Relaxed structures from a DFT study of a Si dangling bond (backed by two O and one Si) near the interface of SiO2 on Si(001) (model 2)

They can include metastable forms and reference structures, such as a clean host or a free molecule. Learned potentials proposed many of the starting structures, and made any amorphous part.

A reaction's end (ClH6O84Si167, net moment 1 μB), relaxed in HSE06:
258
Lattice="12.1738 0 0 0 12.1738 0 0.0833 -0.0539 29.9199" pbc="T T T"
H 12.1 8.161 0.072
Si 9.05 6.94 0.234
Si 7.025 10.743 0.57
Si 4.105 5.252 0.684
O 7.838 7.926 0.69
Si 0.93 0.403 0.841
O 8.595 5.57 0.959
Si 10.051 3.006 1.12
O 3.891 6.802 1.084
Si 11.147 7.746 1.113
H 3.523 1.227 1.178
Si 0.011 4.093 1.242
O 2.044 11.427 1.169
Si 4.91 1.756 1.255
Si 10.909 11.636 1.288
O 2.989 9.1 1.904
Si 7.312 8.838 1.965
Si 6.152 0.051 2.237
Si 1.129 2.334 2.309
Si 8.734 4.589 2.261
Si 4.74 3.762 2.385
Si 3.545 7.653 2.432
Si 9.923 1.145 2.505
Si 12.047 6.065 2.483
Si 10.993 9.646 2.486
Si 2.515 10.561 2.472
Si 5.588 8.004 3.526
Si 6.738 4.271 3.553
Si 9.03 9.187 3.636
Si 4.356 11.494 3.629
Si 7.932 0.66 3.655
Si 2.957 3.005 3.686
Si 1.795 6.675 3.711
Si 10.273 5.458 3.841
Si 0.637 10.218 3.84
Si 11.65 1.812 3.888
Si 6.132 6.127 4.906
Si 3.68 1.164 4.979
Si 7.309 2.477 5.002
Si 4.942 9.716 5.03
Si 8.493 10.992 5.029
Si 2.392 4.837 5.054
Si 9.638 7.351 5.056
Si 0.051 12.103 5.135
Si 10.975 3.654 5.168
Si 1.225 8.426 5.176
Si 4.292 5.478 6.309
Si 1.898 0.562 6.417
Si 5.487 1.829 6.354
Si 9.114 3.033 6.43
Si 7.857 6.703 6.411
Si 11.503 7.887 6.436
Si 3.106 9.092 6.407
Si 6.707 10.36 6.413
Si 10.339 11.537 6.407
Si 0.621 4.271 6.489
Si 6.098 0.013 7.739
Si 4.885 3.66 7.714
Si 3.683 7.269 7.744
Si 9.742 1.192 7.759
Si 1.255 2.397 7.766
Si 8.504 4.873 7.764
Si 12.146 6.09 7.816
Si 7.282 8.53 7.77
Si 10.941 9.727 7.78
Si 2.486 10.919 7.771
Si 7.926 0.583 9.104
Si 11.589 1.778 9.108
Si 3.072 3.037 9.108
Si 6.691 4.248 9.119
Si 10.323 5.462 9.149
Si 1.837 6.714 9.115
Si 5.467 7.915 9.128
Si 9.112 9.118 9.121
Si 0.625 10.332 9.107
Si 4.295 11.572 9.114
Si 10.952 3.6 10.449
Si 2.447 4.873 10.445
Si 3.672 1.204 10.481
Si 7.294 2.388 10.453
Si 6.105 6.098 10.466
Si 9.731 7.316 10.482
Si 1.23 8.535 10.495
Si 4.874 9.757 10.479
Si 8.531 10.946 10.479
Si 12.198 12.134 10.495
Si 9.126 2.961 11.79
Si 0.608 4.25 11.772
Si 4.28 5.48 11.799
Si 7.915 6.729 11.84
Si 11.551 7.94 11.839
Si 3.048 9.188 11.85
Si 6.699 10.37 11.825
Si 1.86 0.567 11.855
Si 5.491 1.789 11.851
Si 10.37 11.502 11.853
Si 1.255 2.442 13.119
Si 8.506 4.819 13.07
Si 12.13 6.07 13.108
Si 3.697 7.335 13.115
Si 9.72 1.139 13.18
Si 4.913 3.655 13.153
Si 7.357 8.605 13.197
Si 6.038 12.126 13.245
Si 10.987 9.723 13.305
Si 2.43 10.948 13.323
Si 1.811 6.74 14.347
Si 11.603 1.792 14.422
Si 10.278 5.42 14.436
Si 3.093 3.033 14.471
Si 6.749 4.259 14.505
Si 5.523 7.963 14.482
Si 7.885 0.523 14.561
Si 9.139 9.171 14.677
Si 0.607 10.347 14.745
Si 4.262 11.501 14.72
Si 2.555 4.981 15.649
Si 10.974 3.593 15.749
Si 7.406 2.433 15.827
Si 6.367 6.205 15.774
Si 9.408 7.112 15.828
Si 3.672 1.28 15.936
Si 1.171 8.345 15.942
Si 12.159 0.148 15.989
Si 4.853 9.573 16.076
Si 8.495 10.999 16.116
O 7.881 6.644 16.393
Si 0.623 4.477 16.9
Si 4.237 6.035 16.977
Si 11.496 7.277 17.076
Si 10.111 0.279 17.214
Si 5.573 1.97 17.175
Si 9.354 2.597 17.158
Si 1.798 0.922 17.318
Si 3.22 8.216 17.261
O 12.125 5.842 17.536
Si 6.747 9.974 17.482
O 5.323 3.334 18.024
H 2.168 11.974 18.215
O 6.013 0.845 18.251
Si 1.47 3.016 18.476
O 11.355 8.052 18.485
O 9.121 3.35 18.623
Si 4.283 4.406 18.643
O 3.016 8.489 18.875
O 2.906 3.618 18.981
Si 6.033 11.592 18.999
O 9.981 10.163 19.099
Si 7.31 8.417 19.326
O 8.863 7.869 19.398
Si 10.524 11.66 19.369
Si 10.285 8.647 19.505
O 6.319 7.137 19.57
O 4.554 11.363 19.63
O 0.5 2.972 19.772
O 12.088 11.71 19.838
O 4.894 4.941 20.037
Si 8.91 3.18 20.223
O 7.093 11.654 20.228
O 7.919 1.939 20.492
Si 2.96 8.306 20.484
O 9.669 0.032 20.632
Si 5.395 6.34 20.656
O 2.348 0.007 20.805
O 10.334 2.871 20.913
O 1.468 7.889 20.941
O 11.023 8.668 20.929
Si 8.142 0.424 21.004
O 8.246 4.458 20.974
O 4.089 7.247 20.988
Si 3.674 11.253 20.972
Si 11.916 2.772 21.172
O 3.264 9.716 21.194
Si 0.769 12.117 21.165
O 0.211 1.339 21.743
Si 12.219 7.912 21.71
O 11.719 6.386 21.815
O 6.277 5.913 21.951
O 4.555 11.693 22.246
O 0.111 3.866 22.281
Si 7.337 4.729 22.299
O 0.627 11.008 22.302
H 7.954 0.296 22.45
Cl 8.384 8.399 22.556
O 6.593 3.348 22.729
Si 11.995 5.292 22.954
O 0.124 8.648 23.158
H 7.398 8.449 23.384
O 8.221 5.154 23.593
Si 12.214 10.216 23.56
O 1.13 5.777 23.743
Si 4.594 -0.012 23.784
O 4.973 1.547 23.78
O 10.706 10.747 23.819
O 10.789 5.297 24.01
Si 6.117 2.623 24.095
O 3.141 11.902 24.439
Si 9.413 4.778 24.625
O 5.694 11.367 24.646
O 9.565 3.172 24.776
O 8.194 10.669 24.85
O 7.336 1.861 24.854
O 0.964 10.486 24.868
O 5.482 3.756 25.044
O 3.222 5.219 25.033
O 5.583 6.374 24.973
O 6.351 8.869 24.991
Si 9.729 11.1 25.056
O 9.673 0.541 25.25
Si 1.637 5.4 25.211
Si 6.716 10.4 25.404
Si 8.838 1.913 25.469
Si 4.735 5.095 25.494
Si 2.372 10.976 25.505
O 0.963 3.979 25.642
Si 6.029 7.593 25.929
O 3.293 9.712 25.919
O 9.178 5.467 26.077
O 1.268 6.618 26.216
O 10.309 10.182 26.249
O 2.9 2.451 26.562
Si 1.37 2.908 26.793
O 7.352 7.226 26.77
O 0.437 1.562 26.857
O 2.124 11.761 26.89
O 4.839 7.923 26.959
O 6.629 10.525 27.026
O 8.763 2.211 27.051
O 4.744 5.142 27.109
H 3.607 2.616 27.19
Si 8.267 6.006 27.299
Si 3.706 9.002 27.32
O 12.008 8.501 27.519
Si 1.075 7.425 27.606
Si 11.121 9.873 27.597
Si 0.889 0.23 27.696
O 7.302 4.789 27.78
O 11.999 11.206 27.88
O 2.408 8.286 27.953
O 5.416 2.902 28.102
O 1.161 3.689 28.175
Si 5.764 4.491 28.16
O 5.472 0.281 28.309
O 4.39 10.044 28.365
Si 5.802 10.859 28.409
O 9.28 0.151 28.538
O 9.136 6.572 28.547
Si 8.862 1.713 28.566
O 0.899 6.272 28.747
O 9.998 9.787 28.784
Si 5.844 1.664 29.07
O 1.267 0.73 29.191
O 7.437 1.8 29.313
Si 1.298 4.789 29.324
O 9.849 2.648 29.434
O 5.471 5.117 29.609
Si 9.39 11.088 29.615
O 2.859 4.744 29.8

A reaction's end (ClH6O84Si167, net moment 1 μB), relaxed in HSE06:
258
Lattice="12.1738 0 0 0 12.1738 0 0.0833 -0.0539 29.9199" pbc="T T T"
H 12.102 8.161 0.076
Si 9.05 6.941 0.232
Si 7.03 10.742 0.555
Si 4.108 5.251 0.684
O 7.837 7.921 0.694
Si 0.933 0.402 0.839
O 8.6 5.567 0.955
Si 10.054 3.005 1.113
O 3.89 6.798 1.089
Si 11.146 7.746 1.114
H 3.527 1.226 1.168
Si 4.915 1.753 1.248
Si 0.013 4.096 1.241
O 2.045 11.426 1.173
Si 10.912 11.635 1.287
O 2.987 9.097 1.908
Si 7.311 8.841 1.962
Si 6.154 0.046 2.23
Si 1.13 2.334 2.308
Si 8.736 4.587 2.257
Si 4.743 3.757 2.383
Si 3.544 7.651 2.435
Si 9.924 1.145 2.502
Si 12.046 6.065 2.485
Si 10.992 9.646 2.487
Si 2.515 10.56 2.475
Si 5.588 8.005 3.527
Si 6.739 4.269 3.552
Si 9.029 9.186 3.636
Si 4.358 11.493 3.628
Si 7.932 0.658 3.651
Si 2.958 3.003 3.685
Si 1.794 6.674 3.715
Si 10.271 5.456 3.842
Si 0.636 10.216 3.843
Si 11.65 1.812 3.887
Si 6.13 6.125 4.907
Si 3.68 1.162 4.98
Si 7.309 2.474 5.002
Si 4.94 9.715 5.032
Si 8.492 10.992 5.03
Si 2.391 4.834 5.056
Si 9.636 7.349 5.057
Si 0.049 12.103 5.137
Si 10.974 3.652 5.17
Si 1.222 8.425 5.181
Si 4.291 5.476 6.312
Si 1.897 0.561 6.42
Si 5.487 1.827 6.356
Si 9.113 3.029 6.433
Si 7.855 6.701 6.413
Si 11.5 7.883 6.44
Si 3.104 9.091 6.411
Si 6.706 10.359 6.414
Si 10.337 11.536 6.409
Si 0.62 4.268 6.492
Si 6.096 0.011 7.742
Si 4.883 3.657 7.718
Si 3.681 7.268 7.747
Si 9.741 1.189 7.764
Si 1.254 2.395 7.772
Si 8.501 4.869 7.766
Si 12.142 6.086 7.821
Si 7.279 8.529 7.772
Si 10.939 9.725 7.784
Si 2.484 10.918 7.776
Si 7.922 0.58 9.11
Si 11.588 1.772 9.115
Si 3.071 3.035 9.115
Si 6.69 4.245 9.124
Si 1.834 6.713 9.12
Si 5.465 7.915 9.131
Si 9.109 9.118 9.124
Si 0.623 10.329 9.113
Si 4.293 11.57 9.119
Si 10.317 5.457 9.153
Si 3.671 1.201 10.489
Si 7.289 2.384 10.461
Si 10.941 3.592 10.454
Si 2.444 4.873 10.45
Si 6.103 6.097 10.468
Si 9.728 7.315 10.484
Si 1.227 8.533 10.502
Si 4.872 9.756 10.486
Si 8.528 10.943 10.486
Si 12.198 12.129 10.507
Si 9.118 2.949 11.805
Si 0.597 4.247 11.77
Si 4.279 5.482 11.804
Si 7.912 6.73 11.842
Si 11.544 7.938 11.845
Si 6.697 10.368 11.834
Si 1.864 0.56 11.867
Si 5.487 1.786 11.863
Si 3.047 9.185 11.857
Si 10.366 11.499 11.863
Si 1.241 2.439 13.114
Si 8.503 4.819 13.069
Si 12.122 6.065 13.111
Si 3.697 7.335 13.125
Si 9.71 1.125 13.205
Si 4.905 3.658 13.159
Si 7.354 8.602 13.206
Si 10.981 9.721 13.313
Si 2.438 10.94 13.341
Si 6.037 12.122 13.26
Si 1.807 6.733 14.346
Si 11.6 1.79 14.432
Si 10.271 5.417 14.441
Si 3.07 3.044 14.463
Si 6.749 4.261 14.503
Si 5.524 7.961 14.498
Si 7.873 0.503 14.597
Si 9.134 9.165 14.691
Si 0.604 10.346 14.748
Si 4.274 11.493 14.747
Si 2.538 4.981 15.664
Si 7.406 2.44 15.829
Si 10.973 3.595 15.756
Si 6.361 6.198 15.784
Si 9.404 7.106 15.836
Si 3.647 1.293 15.916
Si 1.169 8.341 15.931
Si 12.15 0.143 15.997
Si 4.874 9.555 16.122
Si 8.487 10.968 16.166
O 7.872 6.654 16.406
Si 0.604 4.495 16.927
Si 4.23 6.026 16.988
Si 5.544 1.997 17.134
Si 11.494 7.296 17.077
Si 10.105 0.27 17.23
Si 9.355 2.606 17.167
Si 1.788 0.927 17.315
Si 3.21 8.207 17.258
O 12.111 5.864 17.57
Si 6.747 9.953 17.593
O 5.321 3.332 18.033
O 5.959 0.814 18.148
H 2.165 11.985 18.217
O 11.356 8.145 18.446
Si 1.46 3.013 18.482
O 9.155 3.398 18.616
Si 4.276 4.397 18.656
O 2.982 8.498 18.862
O 2.9 3.604 18.979
Si 5.992 11.635 19.006
O 9.893 10.166 19.194
O 8.879 7.812 19.322
Si 7.319 8.305 19.339
O 6.293 7.042 19.435
Si 10.481 11.66 19.393
Si 10.268 8.642 19.505
O 4.514 11.393 19.622
O 0.513 2.946 19.792
O 12.048 11.686 19.852
O 4.87 4.917 20.063
Si 8.937 3.26 20.22
O 7.037 11.833 20.213
O 7.917 2.05 20.49
Si 2.948 8.308 20.47
O 9.635 0.109 20.624
Si 5.397 6.335 20.621
O 2.315 0.016 20.796
O 10.347 2.93 20.923
O 4.101 7.26 20.938
O 1.464 7.868 20.936
O 11 8.611 20.929
Si 8.118 0.536 21.002
O 8.283 4.54 20.97
Si 3.64 11.261 20.968
Si 11.922 2.768 21.19
Cl 7.091 9.124 21.228
O 3.231 9.722 21.175
Si 0.741 12.105 21.167
Si 12.214 7.883 21.708
O 0.166 1.317 21.755
O 11.729 6.352 21.817
O 6.302 5.957 21.914
O 4.523 11.696 22.237
O 0.15 3.843 22.307
Si 7.358 4.78 22.295
O 0.629 10.986 22.295
H 7.936 0.397 22.448
O 6.619 3.397 22.732
Si 12.017 5.272 22.967
O 0.121 8.628 23.152
O 8.248 5.208 23.584
Si 12.223 10.197 23.558
O 4.988 1.559 23.729
O 1.146 5.781 23.748
H 9.175 8.011 23.652
Si 4.601 0 23.77
O 10.715 10.73 23.813
O 10.812 5.279 24.023
Si 6.124 2.636 24.075
O 3.157 11.922 24.451
Si 9.42 4.786 24.626
O 5.718 11.386 24.614
O 7.332 1.861 24.838
O 9.546 3.176 24.761
O 8.207 10.636 24.797
O 0.982 10.476 24.856
O 5.475 3.744 25.043
O 3.232 5.223 25.034
O 5.605 6.354 24.963
O 6.324 8.876 24.979
Si 9.727 11.09 25.041
O 9.661 0.534 25.231
Si 1.651 5.402 25.217
Si 6.725 10.389 25.362
Si 8.832 1.909 25.456
Si 4.745 5.092 25.492
Si 2.386 10.976 25.499
O 0.98 3.978 25.644
Si 6.039 7.595 25.899
O 3.308 9.712 25.904
O 9.189 5.466 26.08
O 1.274 6.619 26.22
O 10.306 10.186 26.246
O 2.904 2.435 26.587
Si 1.377 2.908 26.799
O 7.361 7.234 26.751
O 0.444 1.562 26.856
O 4.84 7.897 26.937
O 2.125 11.751 26.888
O 8.766 2.204 27.04
O 6.656 10.551 26.99
O 4.746 5.136 27.108
H 3.621 2.644 27.191
Si 8.269 6.018 27.292
Si 3.725 8.992 27.3
O 12.016 8.507 27.517
Si 1.086 7.432 27.607
Si 11.123 9.876 27.591
Si 0.894 0.228 27.693
O 7.306 4.799 27.777
O 2.42 8.295 27.944
O 11.997 11.21 27.876
O 5.425 2.905 28.103
O 1.156 3.695 28.176
Si 5.771 4.495 28.16
O 5.481 0.282 28.299
O 4.422 10.035 28.337
Si 5.827 10.861 28.373
O 9.289 0.151 28.535
O 9.135 6.581 28.545
Si 8.868 1.712 28.558
O 0.911 6.282 28.751
O 10.004 9.786 28.782
Si 5.851 1.662 29.063
O 1.271 0.726 29.189
O 7.444 1.798 29.309
Si 1.302 4.795 29.324
O 9.853 2.649 29.427
O 5.475 5.12 29.61
Si 9.396 11.088 29.611
O 2.863 4.74 29.799
